Relaxed point defects in Hf2CN4 (P-3m1)

Each is one defect in a periodic cell, named by the atoms that it adds and removes. Nearby atoms may have rearranged, and its site needn't be the most stable one. Unless it was free, the lattice is the bulk crystal's, which may come from another functional.

Si in place of one N atom (C9Hf18N35Si, charge -1), loosely relaxed in r2SCAN:
63
Lattice="5.272 -3.0438 -8.0402 0 6.0876 -8.0402 5.272 3.0438 8.0402" pbc="T T T"
Si 5.277 3.044 -14.991
N 5.274 1.035 -12.881
N 3.533 4.05 -12.882
N 7.007 4.044 -12.878
Hf 5.271 1.027 -10.723
Hf 3.518 4.057 -10.721
Hf 7.013 4.051 -10.726
N 5.276 3.037 -9.246
C 3.513 0.014 -8.01
C 7.027 0.009 -8.009
C 1.776 3.042 -8.011
C 5.276 3.04 -8.019
C 8.776 3.029 -8.01
C 3.521 6.073 -8.009
C 7.012 6.085 -8.009
N 3.489 0.056 -6.779
N 7.063 0.052 -6.778
N 1.794 3 -6.78
N 5.276 3.044 -6.789
N 8.759 2.994 -6.778
N 3.574 6.088 -6.778
N 6.97 6.088 -6.778
Hf 5.274 -0.966 -5.283
Hf 3.516 2.023 -5.326
Hf 7.038 2.022 -5.329
Hf 1.806 5.042 -5.29
Hf 8.747 5.045 -5.283
Hf 5.277 5.075 -5.326
N 1.747 1.011 -4.875
N 8.799 1.006 -4.87
N 5.269 7.118 -4.873
N 5.274 1.055 -4.839
N 3.552 4.038 -4.838
N 6.997 4.038 -4.841
N 7.027 2.031 -3.152
N 5.268 -0.994 -3.115
N 3.514 2.028 -3.144
N 1.779 5.056 -3.121
N 5.273 5.075 -3.148
N 8.769 5.063 -3.118
Hf 1.734 1.008 -2.767
Hf 8.801 1.006 -2.757
Hf 5.267 7.129 -2.766
Hf 5.271 1.032 -2.677
Hf 3.528 4.054 -2.676
Hf 7.015 4.055 -2.679
N 3.491 -0.026 -1.196
N 7.033 -0.003 -1.196
N 1.731 3.028 -1.196
N 5.275 3.041 -1.224
N 8.795 3.035 -1.198
N 3.512 6.092 -1.197
N 7.038 6.107 -1.199
C 5.273 3.046 0.008
N 5.273 3.053 1.232
Hf 3.49 2.012 2.703
Hf 7.058 2.012 2.7
Hf 5.274 5.098 2.7
N 3.454 1.996 4.828
N 7.082 1.998 4.82
N 5.267 5.136 4.823
N 5.286 3.039 6.267
C 5.27 3.043 7.496

Si in place of one N atom (C9Hf18N35Si, charge +1), loosely relaxed in r2SCAN:
63
Lattice="5.272 -3.0438 -8.0402 0 6.0876 -8.0402 5.272 3.0438 8.0402" pbc="T T T"
Si 5.602 3.242 -14.878
N 6.772 3.905 -13.674
N 5.255 0.951 -12.837
N 3.463 4.082 -12.837
Hf 5.254 0.979 -10.699
Hf 3.481 4.072 -10.699
Hf 6.961 4.02 -10.452
N 5.261 3.037 -9.184
C 7.033 0.163 -8.098
C 3.665 6.02 -8.105
C 3.527 0.079 -7.965
C 1.821 3.015 -7.971
C 5.267 3.043 -7.956
C 8.793 3.082 -7.978
C 7.08 6.071 -7.974
N 7.084 0.285 -6.885
N 3.799 6.018 -6.893
N 8.814 3.056 -6.753
N 3.5 0.069 -6.726
N 1.801 2.999 -6.733
N 5.281 3.054 -6.731
N 7.075 6.117 -6.75
Hf 5.115 -0.875 -5.276
Hf 3.509 2.025 -5.312
Hf 7.038 2.054 -5.33
Hf 1.787 4.86 -5.274
Hf 5.293 5.061 -5.327
Hf 8.783 5.066 -5.255
N 8.757 0.939 -4.898
N 5.204 7.117 -4.903
N 1.74 1.011 -4.838
N 5.282 1.094 -4.797
N 3.578 4.032 -4.802
N 7.037 4.067 -4.819
N 5.34 -1.054 -3.173
N 1.748 5.139 -3.17
N 3.509 2.03 -3.136
N 7.046 2.035 -3.119
N 5.29 5.073 -3.124
N 8.805 5.088 -3.121
Hf 8.72 0.909 -2.814
Hf 5.145 7.09 -2.82
Hf 1.76 1.017 -2.729
Hf 5.273 1.029 -2.667
Hf 3.52 4.063 -2.668
Hf 7.048 4.069 -2.639
N 3.537 -0.041 -1.294
N 1.733 3.079 -1.287
N 7.067 -0.078 -1.165
N 5.255 3.029 -1.215
N 7.119 6.048 -1.153
N 3.476 6.144 -1.17
N 8.803 3.152 -1.146
C 0.345 0.184 -0.53
C 5.252 3.034 0.014
N 5.245 3.036 1.243
Hf 3.436 1.971 2.551
Hf 6.989 2.028 2.726
Hf 5.243 5.028 2.725
N 3.242 1.865 4.657
N 6.962 1.997 4.886
N 5.214 5.021 4.895
N 5.035 2.884 6.504

Si in place of one N atom (C9Hf18N35Si, charge +3), loosely relaxed in r2SCAN:
63
Lattice="5.272 -3.0438 -8.0402 0 6.0876 -8.0402 5.272 3.0438 8.0402" pbc="T T T"
Si 5.455 2.938 -14.648
N 5.308 1.43 -13.758
N 6.688 3.834 -13.772
N 3.357 4.145 -12.783
Hf 3.428 4.104 -10.664
Hf 5.274 1.097 -10.441
Hf 6.96 4.031 -10.43
N 5.376 2.974 -9.102
C 7.039 0.096 -8.041
C 2.022 3.003 -7.978
C 8.703 3.016 -8.026
C 3.67 5.871 -7.981
C 3.546 0.05 -7.933
C 5.339 3 -7.874
C 6.972 6.026 -7.917
N 7.125 0.219 -6.834
N 8.631 2.913 -6.815
N 3.489 0.019 -6.702
N 2.053 3.014 -6.745
N 5.311 3.019 -6.655
N 3.688 5.837 -6.748
N 6.999 6.095 -6.687
Hf 3.552 1.978 -5.274
Hf 7.03 2.031 -5.326
Hf 2.048 4.912 -5.266
Hf 5.322 5.065 -5.269
Hf 5.085 -0.939 -5.243
Hf 8.622 5.178 -5.243
N 8.839 0.995 -4.918
N 1.673 1.088 -4.873
N 5.157 7.138 -4.869
N 5.306 1.022 -4.761
N 7.024 4.025 -4.751
N 3.707 3.937 -4.678
N 5.319 -1.127 -3.168
N 1.734 5.097 -3.214
N 8.899 5.08 -3.167
N 3.51 1.948 -3.07
N 7.042 2.014 -3.082
N 5.329 5.121 -3.067
Hf 8.773 1.044 -2.875
Hf 1.67 1.136 -2.8
Hf 5.113 7.122 -2.796
Hf 5.287 0.956 -2.614
Hf 3.567 4.024 -2.607
Hf 7.08 4.07 -2.612
N 3.659 -0.164 -1.164
N 1.687 3.022 -1.232
N 5.264 3.05 -1.212
N 7.248 6.023 -1.161
N 3.499 6.159 -1.219
N 6.928 -0.137 -1.099
N 8.868 3.146 -1.118
C 5.255 3.052 0.015
N 5.243 3.056 1.247
Hf 3.418 2.022 2.578
Hf 5.244 5.168 2.581
Hf 6.911 2.091 2.743
N 3.214 1.964 4.691
N 5.207 5.379 4.674
N 6.897 2.096 4.95
N 5.069 3.188 6.596
C 5.485 2.917 7.676

Si in place of one N atom (C9Hf18N35Si, atomic moments summing to 0.7 μB), loosely relaxed in r2SCAN:
63
Lattice="5.272 -3.0438 -8.0402 0 6.0876 -8.0402 5.272 3.0438 8.0402" pbc="T T T"
Si 5.615 3.243 -15.007
N 6.789 3.906 -13.723
N 5.248 0.953 -12.842
N 3.469 4.083 -12.843
Hf 5.258 1.002 -10.707
Hf 3.508 4.066 -10.714
Hf 6.955 4.017 -10.459
N 5.252 3.037 -9.187
C 7.04 0.224 -8.093
C 3.739 6.004 -8.102
C 3.506 0.086 -7.958
C 1.807 2.993 -7.966
C 5.265 3.045 -7.957
C 8.775 3.052 -7.974
C 7.048 6.068 -7.971
N 7.076 0.303 -6.876
N 3.834 6.021 -6.887
N 3.483 0.073 -6.72
N 1.797 2.981 -6.727
N 8.812 3.05 -6.749
N 5.286 3.057 -6.734
N 7.073 6.117 -6.748
Hf 5.128 -0.899 -5.322
Hf 3.486 2.015 -5.286
Hf 7.035 2.045 -5.308
Hf 1.767 4.873 -5.312
Hf 5.291 5.065 -5.306
Hf 8.793 5.078 -5.278
N 8.761 0.934 -4.877
N 5.205 7.122 -4.876
N 1.72 0.997 -4.82
N 5.267 1.085 -4.805
N 3.564 4.032 -4.811
N 7.04 4.067 -4.821
N 5.358 -1.069 -3.209
N 1.741 5.158 -3.2
N 3.493 2.018 -3.115
N 7.046 2.027 -3.111
N 5.278 5.078 -3.117
N 8.798 5.085 -3.127
Hf 8.739 0.89 -2.777
Hf 5.15 7.117 -2.778
Hf 1.734 1.008 -2.65
Hf 5.273 1.007 -2.677
Hf 3.5 4.068 -2.678
Hf 7.043 4.069 -2.645
N 3.65 -0.075 -1.292
N 1.752 3.182 -1.283
N 7.008 -0.084 -1.161
N 5.256 3.031 -1.213
N 3.445 6.093 -1.165
N 8.776 3.164 -1.138
N 7.096 6.022 -1.147
C 0.533 0.285 -0.693
C 5.244 3.03 0.016
N 5.228 3.025 1.245
Hf 3.432 1.964 2.563
Hf 6.985 2.025 2.757
Hf 5.24 5.022 2.754
N 3.237 1.856 4.665
N 6.99 1.989 4.921
N 5.211 5.049 4.924
N 4.939 2.845 6.55

Si in place of one N atom (C9Hf18N35Si, charge +2, atomic moments summing to 0.6 μB), loosely relaxed in r2SCAN:
63
Lattice="5.272 -3.0438 -8.0402 0 6.0876 -8.0402 5.272 3.0438 8.0402" pbc="T T T"
Si 5.542 3.207 -14.875
N 6.717 3.865 -13.786
N 5.272 0.965 -12.849
N 3.487 4.09 -12.848
Hf 5.248 0.984 -10.679
Hf 3.485 4.071 -10.686
Hf 6.974 4.027 -10.412
N 5.254 3.036 -9.183
C 7.015 0.155 -8.082
C 3.664 6.016 -8.099
C 3.547 0.083 -7.96
C 1.83 3.041 -7.971
C 5.259 3.039 -7.955
C 8.804 3.09 -7.977
C 7.099 6.072 -7.973
N 7.054 0.267 -6.865
N 3.79 6.016 -6.884
N 8.818 3.063 -6.752
N 3.533 0.047 -6.72
N 1.8 3.043 -6.731
N 5.276 3.048 -6.728
N 7.086 6.111 -6.748
Hf 3.527 2.037 -5.313
Hf 7.038 2.056 -5.341
Hf 5.3 5.06 -5.339
Hf 5.138 -0.861 -5.228
Hf 1.811 4.869 -5.22
Hf 8.771 5.06 -5.247
N 8.761 0.939 -4.918
N 1.755 1.022 -4.854
N 5.213 7.116 -4.917
N 5.286 1.103 -4.777
N 3.591 4.034 -4.782
N 7.037 4.063 -4.816
N 5.355 -1.048 -3.166
N 1.755 5.143 -3.158
N 3.512 2.035 -3.129
N 7.056 2.035 -3.12
N 5.296 5.081 -3.126
N 8.803 5.089 -3.127
Hf 8.714 0.907 -2.846
Hf 5.148 7.084 -2.847
Hf 1.767 1.024 -2.749
Hf 5.276 1.039 -2.647
Hf 3.533 4.062 -2.645
Hf 7.053 4.071 -2.629
N 3.542 -0.049 -1.289
N 1.722 3.079 -1.272
N 7.095 -0.072 -1.166
N 5.266 3.04 -1.222
N 7.13 6.068 -1.153
N 3.496 6.156 -1.17
N 8.818 3.17 -1.141
C 0.383 0.185 -0.562
C 5.262 3.04 0.008
N 5.253 3.036 1.237
Hf 3.453 1.972 2.53
Hf 7 2.03 2.71
Hf 5.248 5.032 2.706
N 3.221 1.848 4.624
N 6.971 2.001 4.872
N 5.215 5.029 4.884
N 5.05 2.892 6.504
